Relaxed point defects in MgSn3O7 (Cc)

Each is one defect in a periodic cell, named by the atoms that it adds and removes. Nearby atoms may have rearranged, and its site needn't be the most stable one. Unless it was free, the lattice is the bulk crystal's, which may come from another functional.

O in place of one Sn atom (Mg8O57Sn23, charge -1, atomic moments summing to 0.8 μB), loosely relaxed in r2SCAN:
88
Lattice="4.6335 2.5235 9.2453 6.3123 0 -9.2593 3.1561 10.0939 -4.6296" pbc="T T T"
O 7.963 7.222 -10.349
O 9.412 9.684 -10.183
Sn 8.041 3.797 -9.001
Sn 8.001 8.856 -9.025
O 6.439 2.87 -7.973
O 6.431 7.944 -7.978
O 9.688 8.023 -8.033
O 11.036 10.367 -7.936
O 7.817 5.43 -7.831
O 7.906 10.434 -7.771
Mg 9.387 6.29 -7.145
Sn 6.395 1.221 -6.703
Sn 6.405 6.286 -6.689
Sn 10.98 8.82 -6.548
O 4.82 2.136 -5.687
O 4.846 7.236 -5.674
O 9.431 9.717 -5.738
O 8.098 2.026 -5.643
O 9.438 4.772 -5.59
O 8.086 7.102 -5.635
O 6.251 4.661 -5.509
O 10.923 7.116 -5.395
O 6.254 9.773 -5.443
Mg 7.891 8.947 -4.857
Mg 7.835 3.803 -4.82
Sn 4.835 3.792 -4.366
Sn 4.787 8.888 -4.39
Sn 12.475 11.403 -4.406
Sn 9.376 6.285 -4.179
O 10.706 10.244 -3.461
O 3.246 2.9 -3.396
O 3.176 7.949 -3.406
O 6.52 3.006 -3.33
O 7.857 5.336 -3.274
O 11.017 5.462 -3.288
O 6.554 8.13 -3.315
O 8.181 10.32 -3.283
O 9.38 3.052 -3.157
O 4.671 5.465 -3.234
O 4.706 10.483 -3.174
O 9.459 11.074 -3.238
O 9.352 7.936 -2.999
Mg 6.253 6.295 -2.53
Mg 6.299 1.286 -2.229
Sn 3.239 1.258 -2.083
Sn 3.256 6.281 -2.066
Sn 7.806 3.812 -1.855
Sn 11 8.748 -1.933
Sn 7.836 8.79 -1.799
O 4.797 2.097 -1.183
O 1.66 2.185 -1.06
O 4.963 7.113 -1.052
O 9.446 4.677 -0.978
O 6.288 4.782 -0.966
O 6.34 9.835 -0.978
O 7.844 2.046 -0.945
O 9.459 9.638 -0.901
O 3.18 4.679 -0.83
O 10.947 12.2 -0.777
O 7.778 7.078 -0.742
O 10.961 7.108 -0.748
Mg 4.7 8.888 -0.228
Mg 4.805 3.664 -0.098
Sn 9.444 11.353 0.32
Sn 9.454 6.291 0.364
Sn 6.209 6.269 0.458
Sn 6.228 11.363 0.47
O 3.367 3.006 1.332
O 7.866 10.494 1.347
O 4.686 5.413 1.404
O 7.876 5.484 1.361
O 9.311 2.899 1.522
O 6.219 8.039 1.517
O 9.368 8.001 1.535
O 6.167 3.241 1.555
Mg 3.154 1.241 2.143
Sn 7.806 3.792 2.613
Sn 7.866 8.843 2.651
Sn 4.681 3.843 2.79
O 6.289 4.687 3.734
O 6.266 9.685 3.657
O 4.623 2.047 3.84
O 7.787 7.177 3.841
O 7.761 12.231 3.829
Sn 6.278 6.335 4.947
O 6.212 2.932 6.164
O 6.195 7.991 6.176
Sn 4.702 3.813 7.257

O in place of one Sn atom (Mg8O57Sn23, charge -3, atomic moments summing to 0.9 μB), loosely relaxed in r2SCAN:
88
Lattice="4.6335 2.5235 9.2453 6.3123 0 -9.2593 3.1561 10.0939 -4.6296" pbc="T T T"
O 8.049 7.158 -10.231
O 9.431 9.684 -10.193
Sn 8.035 3.843 -9.046
Sn 8.02 8.867 -9.011
O 6.451 2.903 -8.01
O 6.417 7.923 -8.012
O 9.704 8.019 -8.017
O 11.041 10.357 -7.923
O 7.826 5.429 -7.811
O 7.905 10.454 -7.814
Mg 9.396 6.291 -7.133
Sn 6.395 1.228 -6.721
Sn 6.411 6.288 -6.688
Sn 10.981 8.829 -6.498
O 4.846 2.156 -5.691
O 4.847 7.193 -5.676
O 8.087 2.03 -5.632
O 9.463 4.778 -5.569
O 8.093 7.086 -5.633
O 6.222 9.656 -5.553
O 9.515 9.701 -5.625
O 6.266 4.656 -5.503
O 10.957 7.088 -5.376
Mg 7.921 8.96 -4.907
Mg 7.858 3.812 -4.808
Sn 4.858 3.771 -4.35
Sn 4.805 8.857 -4.381
Sn 12.469 11.346 -4.33
Sn 9.398 6.305 -4.162
O 8.502 11.374 -3.565
O 3.265 2.878 -3.389
O 3.262 7.92 -3.371
O 6.531 2.985 -3.309
O 7.883 5.325 -3.264
O 11.023 5.449 -3.269
O 6.509 8.043 -3.31
O 7.639 10.261 -3.339
O 9.395 3.039 -3.165
O 4.698 5.424 -3.207
O 11.13 10.436 -3.235
O 4.692 10.495 -3.202
O 9.342 8.017 -3.057
Mg 6.27 6.254 -2.499
Sn 3.259 1.211 -2.109
Mg 6.29 1.224 -2.143
Sn 3.287 6.268 -2.046
Sn 11.044 8.894 -2.033
Sn 7.825 3.781 -1.847
Sn 7.798 8.792 -1.838
O 4.773 2.037 -1.135
O 1.676 2.169 -1.066
O 9.463 4.693 -0.999
O 4.988 7.089 -1.022
O 9.412 9.708 -1.004
O 7.879 2.04 -0.943
O 6.312 4.761 -0.949
O 6.314 9.808 -0.941
O 3.231 4.654 -0.826
O 7.786 7.08 -0.771
O 10.964 7.2 -0.792
O 10.956 12.215 -0.775
Mg 4.694 8.862 -0.189
Mg 4.817 3.609 -0.081
Sn 9.478 6.326 0.311
Sn 9.446 11.35 0.288
Sn 6.228 6.251 0.473
Sn 6.225 11.341 0.483
O 7.885 10.487 1.329
O 3.315 3.073 1.364
O 4.694 5.421 1.421
O 7.918 5.514 1.353
O 9.365 2.979 1.496
O 6.22 3.296 1.548
O 6.222 8.018 1.525
O 9.38 8.009 1.51
Mg 3.081 1.296 2.161
Sn 7.847 3.793 2.605
Sn 7.874 8.817 2.641
Sn 4.7 3.845 2.787
O 6.326 9.666 3.629
O 6.313 4.682 3.739
O 4.606 2.051 3.829
O 7.816 7.151 3.846
O 7.759 12.2 3.85
Sn 6.301 6.317 4.969
O 6.196 2.931 6.135
O 6.258 7.928 6.218
Sn 4.712 3.78 7.275

Mg in place of one O atom (Mg9O55Sn24, charge +2), loosely relaxed in r2SCAN:
88
Lattice="4.6335 2.5235 9.2453 6.3123 0 -9.2593 3.1561 10.0939 -4.6296" pbc="T T T"
O 8.033 7.139 -10.294
O 9.518 9.681 -10.206
Sn 8.052 8.83 -9.167
Sn 7.974 3.894 -9.05
O 6.469 2.875 -8.014
O 6.521 7.993 -7.886
O 9.612 8.081 -7.874
O 7.87 5.447 -7.84
O 11.012 10.357 -7.833
O 7.936 10.305 -7.73
Mg 9.455 6.247 -7.119
Sn 6.462 1.256 -6.698
Sn 6.423 6.194 -6.689
Sn 11.006 8.849 -6.431
Mg 7.837 8.873 -6.209
O 8.08 7.028 -5.66
O 4.905 7.175 -5.656
O 4.87 2.113 -5.639
O 9.479 4.749 -5.554
O 6.323 4.576 -5.532
O 6.261 9.793 -5.51
O 9.473 9.776 -5.549
O 8.052 1.999 -5.45
O 10.917 7.097 -5.398
Mg 7.888 3.806 -4.713
Sn 4.879 3.82 -4.398
Sn 4.881 8.783 -4.341
Sn 12.583 11.374 -4.306
Sn 9.351 6.334 -4.153
Sn 9.209 11.042 -3.872
O 3.277 2.942 -3.434
O 11.03 5.451 -3.274
O 3.282 7.948 -3.342
O 11.081 10.446 -3.252
O 6.489 3.009 -3.227
O 7.896 5.308 -3.223
O 4.726 5.441 -3.218
O 6.475 8.075 -3.221
O 4.932 10.569 -3.188
O 9.362 2.987 -3.001
O 9.399 8.022 -3.014
Mg 6.29 6.256 -2.458
Sn 3.224 1.249 -2.417
Mg 6.296 1.261 -2.316
Sn 3.303 6.255 -2.077
Sn 11.055 8.795 -2.003
Sn 7.821 8.809 -1.889
Sn 7.802 3.779 -1.766
O 1.761 2.143 -1.059
O 4.682 1.936 -0.986
O 4.935 7.069 -0.956
O 9.466 9.729 -1.008
O 3.163 4.632 -0.867
O 9.454 4.646 -0.928
O 6.3 4.772 -0.911
O 7.779 7.106 -0.755
O 10.939 7.147 -0.782
O 6.393 9.805 -0.828
O 7.693 2.026 -0.71
O 10.973 12.223 -0.732
Mg 4.756 3.767 -0.171
Mg 4.742 8.855 -0.135
Mg 3.103 1.307 0.176
Sn 9.439 6.298 0.332
Sn 9.474 11.295 0.335
Sn 6.23 6.288 0.495
Sn 6.26 11.31 0.676
O 3.347 2.88 1.357
O 4.727 5.28 1.389
O 7.883 5.449 1.36
O 7.943 10.489 1.429
O 9.417 2.941 1.549
O 9.389 7.989 1.519
O 6.204 2.964 1.593
O 6.198 8.035 1.57
Mg 3.112 1.322 2.642
Sn 7.886 3.786 2.611
Sn 7.901 8.817 2.674
Sn 4.708 3.804 2.835
O 6.34 4.658 3.686
O 6.335 9.727 3.655
O 7.81 7.151 3.835
O 4.594 2.039 3.909
O 7.848 12.241 3.916
Sn 6.265 6.336 4.919
O 6.163 2.934 6.1
O 6.252 7.961 6.164
Sn 4.706 3.812 7.305

Mg in place of one O atom (Mg9O55Sn24, charge +4), loosely relaxed in r2SCAN:
88
Lattice="4.6335 2.5235 9.2453 6.3123 0 -9.2593 3.1561 10.0939 -4.6296" pbc="T T T"
O 7.984 7.173 -10.369
O 9.357 9.844 -9.964
Sn 7.936 3.819 -9
Sn 8.006 8.681 -9.036
O 6.367 2.908 -8.006
O 6.439 7.945 -7.956
O 9.69 8.021 -8.005
O 7.558 10.538 -8.025
O 7.838 5.45 -7.856
O 11.064 10.386 -7.901
Mg 9.425 6.267 -7.134
Sn 6.355 1.225 -6.746
Sn 6.416 6.313 -6.705
Sn 10.982 8.841 -6.541
O 9.343 9.774 -5.831
O 8.098 2.03 -5.698
O 8.094 7.06 -5.659
O 4.901 2.262 -5.612
O 6.257 4.7 -5.57
O 9.394 4.789 -5.571
O 4.845 7.196 -5.629
O 6.262 9.675 -5.519
O 10.88 7.11 -5.441
Mg 7.8 3.799 -4.944
Mg 7.813 8.789 -4.842
Sn 4.848 3.975 -4.418
Sn 4.82 8.86 -4.385
Sn 9.395 11.166 -4.408
Sn 9.332 6.295 -4.156
Sn 12.654 11.265 -4.228
O 3.201 2.789 -3.506
O 6.49 2.976 -3.412
O 10.964 10.424 -3.368
O 7.793 5.341 -3.286
O 10.984 5.442 -3.297
O 3.325 7.87 -3.312
O 6.518 8.119 -3.345
O 7.914 10.433 -3.318
O 9.321 8.07 -3.155
O 4.655 10.458 -3.193
O 9.339 2.991 -3.127
O 4.787 5.287 -2.957
Mg 6.16 1.11 -2.939
Mg 6.295 6.402 -2.483
Sn 3.256 6.232 -2.053
Sn 7.739 3.758 -2.021
Sn 10.984 8.816 -2.035
Sn 3.197 1.255 -1.894
Sn 7.804 8.878 -1.884
O 4.948 2.055 -1.088
O 1.62 2.146 -1.01
O 4.957 7.011 -0.968
O 9.437 9.645 -0.965
O 6.302 9.832 -0.985
O 3.019 4.59 -0.937
O 9.341 4.57 -0.925
O 7.725 7.101 -0.865
O 10.857 12.017 -0.867
O 10.924 7.144 -0.847
O 6.493 4.503 -0.581
O 7.787 2.21 -0.543
Mg 4.626 3.86 -0.275
Mg 4.68 8.867 -0.276
Sn 9.427 6.468 0.309
Sn 9.405 11.239 0.371
Sn 6.217 11.35 0.408
Sn 6.262 6.314 0.521
Mg 8.15 3.873 0.652
O 3.468 2.998 1.289
O 4.765 5.247 1.375
O 7.949 5.632 1.397
O 7.819 10.526 1.364
O 9.36 8.127 1.497
O 9.397 2.813 1.604
O 6.213 8.06 1.557
Mg 3.089 1.226 2.077
Sn 7.857 8.88 2.657
Sn 4.564 3.83 2.854
O 6.26 4.676 3.606
O 6.258 9.704 3.671
O 4.668 2.057 3.816
O 7.779 12.159 3.823
O 7.772 7.235 3.917
Sn 7.941 3.812 4.262
Sn 6.187 6.413 4.928
O 6.25 2.995 6.067
O 6.2 8.019 6.136
Sn 4.658 3.768 7.271

Mg in place of one O atom (Mg9O55Sn24, charge +3, atomic moments summing to 0.7 μB), relaxed in r2SCAN:
88
Lattice="4.6335 2.5235 9.2453 6.3123 0 -9.2593 3.1561 10.0939 -4.6296" pbc="T T T"
O 7.981 7.155 -10.347
O 9.358 9.762 -10.05
Sn 7.946 3.823 -8.996
Sn 8.006 8.686 -9.032
O 6.374 2.904 -8.005
O 6.43 7.941 -7.966
O 9.672 8.048 -7.961
O 7.602 10.545 -8.033
O 11.007 10.41 -7.892
O 7.848 5.452 -7.842
Mg 9.444 6.265 -7.126
Sn 6.354 1.201 -6.757
Sn 6.423 6.323 -6.705
Sn 10.944 8.895 -6.489
O 8.088 2.016 -5.703
O 8.109 7.083 -5.656
O 9.381 9.885 -5.692
O 4.91 2.257 -5.628
O 6.273 4.706 -5.569
O 9.45 4.771 -5.594
O 4.839 7.185 -5.648
O 6.269 9.641 -5.538
O 10.887 7.124 -5.44
Mg 7.829 3.8 -4.974
Mg 7.857 8.835 -4.81
Sn 4.867 3.966 -4.423
Sn 4.831 8.837 -4.387
Sn 12.651 11.275 -4.256
Sn 9.346 6.287 -4.174
Sn 9.357 11.337 -4.21
O 3.209 2.785 -3.514
O 6.496 2.978 -3.419
O 10.996 10.417 -3.365
O 7.812 5.339 -3.306
O 10.992 5.451 -3.292
O 3.316 7.866 -3.335
O 6.506 8.076 -3.342
O 7.844 10.369 -3.303
O 9.366 2.997 -3.151
O 4.655 10.453 -3.218
O 9.321 8.046 -3.139
O 4.77 5.304 -2.985
Mg 6.138 1.177 -2.71
Mg 6.3 6.363 -2.462
Sn 7.77 3.757 -2.052
Sn 3.25 6.248 -2.056
Sn 10.982 8.821 -2.04
Sn 3.194 1.234 -1.891
Sn 7.783 8.863 -1.877
O 4.91 2.062 -1.128
O 1.619 2.15 -1.022
O 4.944 7.019 -0.966
O 9.425 9.648 -0.977
O 6.278 9.809 -0.961
O 3.03 4.603 -0.936
O 9.346 4.58 -0.924
O 7.724 7.096 -0.856
O 10.864 12.02 -0.861
O 10.932 7.15 -0.837
O 6.485 4.553 -0.662
O 7.834 2.21 -0.626
Mg 4.639 3.848 -0.292
Mg 4.67 8.857 -0.226
Sn 9.436 6.446 0.306
Sn 9.398 11.234 0.356
Sn 6.191 11.339 0.414
Sn 6.252 6.333 0.516
Mg 8.073 3.837 0.655
O 3.417 2.989 1.268
O 4.764 5.251 1.353
O 7.931 5.612 1.377
O 7.81 10.515 1.355
O 9.361 8.105 1.496
O 9.392 2.832 1.568
O 6.176 8.074 1.562
Mg 3.071 1.217 2.091
Sn 7.852 8.866 2.642
Sn 4.612 3.783 2.793
O 6.261 4.678 3.613
O 6.273 9.702 3.662
O 4.65 2.032 3.819
O 7.796 12.158 3.806
O 7.781 7.221 3.902
Sn 7.949 3.814 4.257
Sn 6.195 6.407 4.921
O 6.26 2.99 6.059
O 6.204 8.008 6.136
Sn 4.667 3.769 7.264

Mg in place of one Sn atom (Mg9O56Sn23, charge -1, atomic moments summing to 0.9 μB), loosely relaxed in r2SCAN:
88
Lattice="4.6335 2.5235 9.2453 6.3123 0 -9.2593 3.1561 10.0939 -4.6296" pbc="T T T"
O 7.997 7.192 -10.308
O 9.408 9.703 -10.145
Sn 7.995 3.833 -9.011
Sn 8.001 8.832 -9.017
O 6.418 2.9 -7.991
O 6.43 7.943 -7.975
O 9.681 8.041 -7.965
O 11.02 10.377 -7.889
O 7.838 5.448 -7.818
O 7.892 10.432 -7.754
Mg 9.427 6.271 -7.121
Sn 6.397 1.236 -6.703
Sn 6.416 6.29 -6.683
Sn 10.958 8.845 -6.482
O 4.822 2.139 -5.678
O 4.844 7.217 -5.679
O 8.091 2.032 -5.641
O 9.464 4.764 -5.579
O 8.102 7.102 -5.623
O 9.477 9.814 -5.57
O 6.266 4.662 -5.508
O 6.262 9.722 -5.475
O 10.929 7.101 -5.397
Mg 7.849 3.81 -4.811
Mg 7.888 8.92 -4.77
Sn 4.84 3.797 -4.385
Sn 4.806 8.841 -4.359
Sn 12.523 11.352 -4.33
Sn 9.387 6.283 -4.16
Mg 9.354 11.365 -4.133
O 3.27 2.872 -3.377
O 3.227 7.922 -3.37
O 6.522 3.005 -3.324
O 7.879 5.313 -3.26
O 11.031 5.425 -3.291
O 6.49 8.039 -3.322
O 10.994 10.447 -3.327
O 4.684 5.424 -3.207
O 7.866 10.359 -3.244
O 4.673 10.473 -3.19
O 9.364 2.997 -3.097
O 9.344 8.01 -3.077
Mg 6.266 6.265 -2.502
Mg 6.299 1.273 -2.345
Sn 3.256 6.266 -2.073
Sn 3.278 1.287 -2.017
Sn 11.006 8.852 -2.025
Sn 7.793 8.875 -1.864
Sn 7.815 3.787 -1.832
O 4.892 2.024 -1.026
O 1.672 2.174 -1.034
O 9.457 4.673 -0.984
O 6.299 4.776 -0.954
O 4.936 7.086 -1.016
O 9.45 9.696 -0.955
O 3.141 4.659 -0.862
O 6.283 9.811 -0.924
O 7.76 2.06 -0.804
O 7.768 7.125 -0.778
O 10.947 7.174 -0.789
O 10.961 12.213 -0.749
Mg 4.729 3.752 -0.154
Mg 4.68 8.863 -0.183
Sn 9.443 6.327 0.312
Sn 9.441 11.353 0.331
Sn 6.224 6.293 0.455
Sn 6.221 11.339 0.469
O 3.339 3.026 1.324
O 7.876 5.459 1.329
O 7.869 10.488 1.349
O 4.721 5.344 1.377
O 9.353 2.936 1.521
O 6.192 8.033 1.539
O 9.369 7.997 1.532
O 6.176 3.011 1.564
Mg 3.12 1.226 2.101
Sn 7.826 3.768 2.595
Sn 7.863 8.83 2.639
Sn 4.673 3.789 2.771
O 6.292 9.686 3.643
O 6.296 4.661 3.674
O 7.79 7.153 3.841
O 4.619 2.066 3.893
O 7.768 12.195 3.852
Sn 6.288 6.299 4.949
O 6.244 2.928 6.2
O 6.211 7.958 6.17
Sn 4.713 3.777 7.278

Sn in place of one O atom (Mg8O55Sn25, charge +2), loosely relaxed in r2SCAN:
88
Lattice="4.6335 2.5235 9.2453 6.3123 0 -9.2593 3.1561 10.0939 -4.6296" pbc="T T T"
O 8.014 7.21 -10.351
O 9.332 9.715 -10.24
Sn 7.962 8.865 -9.018
Sn 7.978 3.73 -8.943
O 6.362 2.836 -7.963
O 6.427 7.931 -8.003
O 9.655 8.043 -8.026
O 10.997 10.391 -7.952
O 7.798 5.408 -7.841
O 7.822 10.484 -7.843
Mg 9.388 6.256 -7.174
Sn 6.418 6.313 -6.676
Sn 10.922 8.822 -6.584
Sn 6.517 1.391 -6.473
O 8.117 7.128 -5.664
O 4.832 7.238 -5.694
O 8.174 2.117 -5.598
O 4.857 2.187 -5.597
O 9.466 4.815 -5.573
O 9.501 9.851 -5.601
O 6.27 4.683 -5.504
O 6.251 9.758 -5.509
O 10.944 7.151 -5.397
Mg 7.876 3.893 -4.805
Mg 7.842 8.916 -4.843
Sn 4.834 3.849 -4.363
Sn 4.835 8.905 -4.39
Sn 9.388 6.357 -4.188
Sn 9.378 11.359 -4.157
Sn 12.638 10.289 -3.875
O 3.236 2.929 -3.364
O 6.535 2.986 -3.375
O 7.89 5.371 -3.258
O 11.036 5.538 -3.279
O 6.531 8.101 -3.337
O 7.87 10.376 -3.268
O 3.609 7.71 -3.237
O 9.347 3.044 -3.096
O 4.752 5.323 -3.065
O 10.753 10.309 -3.115
O 4.588 10.506 -3.135
O 9.343 7.992 -3.004
Mg 6.234 1.227 -2.516
Mg 6.278 6.344 -2.504
Sn 3.258 1.272 -2.077
Sn 7.716 3.834 -1.926
Sn 3.38 6.181 -1.885
Sn 10.94 8.752 -1.806
Sn 7.787 8.858 -1.85
O 1.683 2.173 -1.054
O 4.953 2.042 -1.025
O 4.982 7.087 -0.953
O 6.286 9.856 -0.952
O 9.41 4.524 -0.855
O 6.291 4.784 -0.911
O 3.079 4.564 -0.834
O 10.946 7.031 -0.78
O 7.777 7.095 -0.775
O 9.376 9.626 -0.831
O 10.942 12.178 -0.825
O 7.736 2.237 -0.681
Mg 4.657 8.898 -0.281
Mg 4.709 3.786 -0.136
Sn 9.442 11.361 0.33
Sn 9.408 6.345 0.352
Sn 9.445 2.792 0.499
Sn 6.226 6.289 0.488
Sn 6.257 11.355 0.507
O 3.345 2.988 1.343
O 4.701 5.325 1.374
O 7.866 5.523 1.4
O 7.877 10.536 1.389
O 6.201 8.05 1.492
O 9.405 8.003 1.518
O 6.149 3.004 1.558
Mg 3.112 1.2 2.114
Sn 7.893 8.817 2.566
Sn 7.854 3.843 2.702
Sn 4.639 3.802 2.798
O 6.281 9.588 3.531
O 6.277 4.693 3.661
O 7.843 12.387 3.839
O 4.627 2.073 3.891
O 7.811 7.203 3.858
Sn 6.296 6.359 4.922
O 6.248 2.988 6.09
O 6.223 8.194 6.101
Sn 4.75 3.846 7.149

Sn in place of one O atom (Mg8O55Sn25, charge +4), loosely relaxed in r2SCAN:
88
Lattice="4.6335 2.5235 9.2453 6.3123 0 -9.2593 3.1561 10.0939 -4.6296" pbc="T T T"
O 7.983 7.161 -10.348
O 9.302 9.773 -10.102
Sn 7.942 3.839 -8.999
Sn 8.012 8.686 -9.021
O 6.378 2.913 -7.991
O 6.429 7.928 -7.971
O 9.696 8.035 -8.007
O 7.857 5.459 -7.854
O 11.01 10.396 -7.935
O 7.634 10.538 -7.948
Mg 9.444 6.27 -7.13
Sn 6.333 1.251 -6.738
Sn 6.417 6.286 -6.721
Sn 10.963 8.872 -6.546
O 8.085 2.023 -5.693
O 8.105 7.061 -5.668
O 4.852 7.175 -5.654
O 9.382 9.83 -5.731
O 4.837 2.219 -5.595
O 6.284 4.678 -5.569
O 9.448 4.777 -5.591
O 10.889 7.13 -5.461
O 6.266 9.645 -5.521
Mg 7.842 3.803 -4.925
Sn 3.264 1.281 -4.784
Mg 7.839 8.794 -4.834
Sn 4.878 3.951 -4.412
Sn 4.823 8.845 -4.386
Sn 9.374 11.226 -4.258
Sn 12.668 11.276 -4.345
Sn 9.361 6.297 -4.181
O 3.219 2.832 -3.427
O 6.522 3.01 -3.373
O 3.296 7.887 -3.358
O 6.514 8.1 -3.351
O 11.024 10.45 -3.362
O 7.828 5.347 -3.302
O 11.024 5.463 -3.32
O 7.854 10.393 -3.305
O 9.384 3.003 -3.155
O 9.328 8.064 -3.151
O 4.618 10.449 -3.195
O 4.765 5.309 -2.991
Mg 6.181 1.202 -2.708
Mg 6.295 6.374 -2.536
Sn 3.243 6.256 -2.077
Sn 7.828 3.794 -1.993
Sn 10.994 8.816 -2.037
Sn 7.794 8.863 -1.883
Sn 3.24 1.259 -1.812
O 1.637 2.146 -0.996
O 4.964 2.065 -1.05
O 9.421 4.636 -1.001
O 4.943 7.056 -1.018
O 9.436 9.656 -0.998
O 6.296 9.824 -0.978
O 3.022 4.613 -0.945
O 7.726 7.082 -0.859
O 10.933 7.146 -0.841
O 10.894 12.045 -0.846
O 7.832 2.168 -0.675
O 6.472 4.545 -0.646
Mg 4.614 3.866 -0.276
Mg 4.639 8.911 -0.314
Sn 9.435 6.359 0.263
Sn 9.408 11.219 0.345
Sn 6.213 11.344 0.414
Sn 6.22 6.38 0.46
Sn 7.487 3.578 1.187
O 3.441 3.001 1.277
O 7.829 10.507 1.349
O 9.367 2.909 1.442
O 4.778 5.271 1.351
O 7.896 5.548 1.357
O 9.355 8.031 1.48
O 6.211 8.064 1.551
Mg 3.054 1.223 2.082
Sn 7.876 8.847 2.627
Sn 4.617 3.804 2.81
O 6.293 4.695 3.622
O 6.278 9.693 3.62
O 4.675 2.051 3.827
O 7.824 12.168 3.763
O 7.801 7.215 3.899
Sn 6.206 6.446 4.905
O 6.329 3.019 6.031
O 6.204 8.04 6.114
Sn 4.702 3.792 7.232

Sn in place of one O atom (Mg8O55Sn25, charge +6), loosely relaxed in r2SCAN:
88
Lattice="4.6335 2.5235 9.2453 6.3123 0 -9.2593 3.1561 10.0939 -4.6296" pbc="T T T"
O 7.99 7.165 -10.374
O 9.338 9.84 -9.976
Sn 7.927 3.789 -8.984
Sn 7.996 8.669 -9.039
O 6.271 2.887 -8.037
O 9.696 7.996 -8.037
O 7.559 10.531 -7.995
O 6.444 7.94 -7.947
O 11.06 10.382 -7.914
O 7.799 5.397 -7.82
Mg 9.407 6.239 -7.163
Sn 6.4 1.277 -6.656
Sn 6.421 6.345 -6.668
Sn 10.96 8.817 -6.575
O 9.349 9.775 -5.839
O 8.111 2.053 -5.693
O 8.102 7.064 -5.662
O 4.826 2.225 -5.631
O 6.21 4.695 -5.589
O 9.411 4.8 -5.579
O 4.842 7.218 -5.592
O 6.259 9.696 -5.505
O 10.883 7.108 -5.448
Mg 7.796 3.843 -5.035
Mg 7.809 8.79 -4.854
Sn 4.821 3.953 -4.434
Sn 4.819 8.901 -4.37
Sn 9.386 11.138 -4.401
Sn 9.349 6.304 -4.169
Sn 12.687 11.142 -4.237
O 3.188 2.8 -3.477
O 6.473 2.937 -3.47
O 10.968 10.449 -3.36
O 7.78 5.361 -3.316
O 10.984 5.437 -3.291
O 3.354 7.855 -3.293
O 6.519 8.148 -3.349
O 7.913 10.433 -3.309
O 9.325 8.071 -3.154
O 4.63 10.49 -3.168
O 9.36 2.988 -3.123
Mg 6.159 1.088 -2.919
O 4.793 5.216 -2.913
Mg 6.257 6.422 -2.577
Sn 7.717 3.742 -2.148
Sn 3.249 6.198 -2.045
Sn 10.992 8.825 -2.044
Sn 3.22 1.279 -1.855
Sn 7.803 8.881 -1.891
O 4.991 2.073 -1.077
O 1.605 2.124 -0.993
O 4.968 7.012 -1.009
O 9.439 9.603 -0.95
O 6.302 9.832 -0.987
O 3.009 4.572 -0.917
O 9.298 4.571 -0.938
O 10.963 7.136 -0.884
O 10.861 12.002 -0.872
O 7.733 7.099 -0.838
O 7.82 2.217 -0.541
O 6.564 4.464 -0.52
Mg 4.62 3.857 -0.254
Mg 4.664 8.88 -0.325
Sn 9.46 6.654 0.299
Sn 9.412 11.206 0.362
Sn 6.225 11.342 0.411
Sn 6.208 6.383 0.499
Sn 8.245 3.905 0.675
O 3.469 2.996 1.298
O 4.788 5.237 1.357
O 7.964 5.701 1.415
O 7.823 10.551 1.393
O 9.355 8.204 1.52
O 6.233 8.072 1.563
O 9.42 2.737 1.655
Mg 3.101 1.226 2.084
Sn 7.858 8.909 2.687
Sn 4.573 3.819 2.866
O 6.27 4.679 3.586
O 6.23 9.673 3.656
O 4.673 2.044 3.824
O 7.766 7.239 3.91
O 7.745 12.179 3.86
Sn 7.878 3.778 4.357
Sn 6.181 6.42 4.919
O 6.287 3 6.042
O 6.205 8.039 6.114
Sn 4.691 3.74 7.228

Sn in place of one O atom (Mg8O55Sn25, charge +3, atomic moments summing to 0.8 μB), loosely relaxed in r2SCAN:
88
Lattice="4.6335 2.5235 9.2453 6.3123 0 -9.2593 3.1561 10.0939 -4.6296" pbc="T T T"
O 8.014 7.205 -10.34
O 9.331 9.711 -10.235
Sn 7.966 8.863 -9.008
Sn 7.974 3.718 -8.942
O 6.348 2.8 -7.975
O 6.425 7.927 -8.007
O 9.654 8.032 -8.03
O 10.996 10.382 -7.962
O 7.79 5.389 -7.831
O 7.817 10.481 -7.838
Mg 9.382 6.246 -7.176
Sn 6.419 6.315 -6.667
Sn 10.916 8.812 -6.598
Sn 6.533 1.383 -6.457
O 8.116 7.133 -5.661
O 4.822 7.236 -5.679
O 8.184 2.123 -5.598
O 4.842 2.171 -5.624
O 9.464 4.824 -5.572
O 9.525 9.86 -5.59
O 6.257 4.673 -5.51
O 6.255 9.762 -5.507
O 10.945 7.167 -5.385
Mg 7.874 3.9 -4.813
Mg 7.851 8.927 -4.845
Sn 4.824 3.857 -4.365
Sn 4.846 8.91 -4.389
Sn 9.389 6.363 -4.184
Sn 9.391 11.375 -4.158
Sn 12.625 10.224 -3.904
O 3.236 2.928 -3.372
O 6.523 2.986 -3.378
O 7.892 5.37 -3.259
O 11.032 5.543 -3.269
O 6.53 8.101 -3.333
O 7.897 10.377 -3.266
O 3.54 7.786 -3.22
O 9.347 3.035 -3.092
O 4.719 5.372 -3.099
O 10.812 10.375 -3.1
O 4.594 10.507 -3.138
O 9.359 8.011 -3.003
Mg 6.233 1.219 -2.528
Mg 6.277 6.336 -2.513
Sn 3.26 1.276 -2.072
Sn 7.716 3.826 -1.935
Sn 3.377 6.188 -1.863
Sn 10.943 8.754 -1.789
Sn 7.791 8.854 -1.848
O 1.671 2.152 -1.05
O 4.971 2.046 -1.025
O 4.987 7.085 -0.959
O 6.291 9.854 -0.956
O 9.418 4.531 -0.868
O 6.284 4.775 -0.929
O 3.064 4.551 -0.85
O 10.948 7.029 -0.774
O 7.783 7.092 -0.758
O 9.383 9.641 -0.846
O 10.948 12.183 -0.824
O 7.791 2.236 -0.649
Mg 4.663 8.895 -0.286
Mg 4.697 3.788 -0.146
Sn 9.442 11.36 0.332
Sn 9.41 6.35 0.359
Sn 9.477 2.892 0.484
Sn 6.234 6.273 0.487
Sn 6.26 11.35 0.503
O 3.353 2.98 1.334
O 4.701 5.316 1.365
O 7.88 5.439 1.375
O 7.88 10.529 1.385
O 6.207 8.03 1.504
O 9.407 8.002 1.52
O 6.183 3.009 1.585
Mg 3.124 1.191 2.104
Sn 7.894 8.815 2.557
Sn 4.62 3.798 2.797
Sn 7.812 3.85 2.761
O 6.276 9.633 3.495
O 6.242 4.702 3.681
O 4.631 2.074 3.893
O 7.794 7.201 3.851
O 7.804 12.344 3.857
Sn 6.284 6.363 4.933
O 6.248 2.978 6.098
O 6.217 8.205 6.098
Sn 4.746 3.836 7.134
